Relaxed surfaces of Na4Cd2Bi2O (I4/mmm)

Miller indices refer to the conventional cell with roughly a = 4.8 Å, c = 16.8 Å. A slab's termination, or an adsorbate's site, needn't be the most stable one. Unless it was free, the lattice is the bulk crystal's, which may come from another functional.

A (001) slab (4 Bi, 4 Cd, 8 Na and 2 O atoms), relaxed in r2SCAN+rVV10 with the first 9 atoms held:
18
Lattice="4.687 0 0 0 4.687 0 0 0 31.325" pbc="T T F"
Bi 0 0 11.8
Na 2.344 2.344 12.348
Na 2.344 0 14.558
Na 0 2.344 14.558
O 2.344 2.344 14.558
Na 2.344 2.344 16.767
Bi 0 0 17.315
Cd 2.344 0 19.236
Cd 0 2.344 19.236
Na 0 0 7.406
Bi 2.344 2.344 7.933
Cd 2.344 0 9.88
Cd 0 2.344 9.88
Bi 2.344 2.344 21.156
Na 0 0 21.669
O 0 0 23.864
Na 2.344 0 23.907
Na 0 2.344 23.907
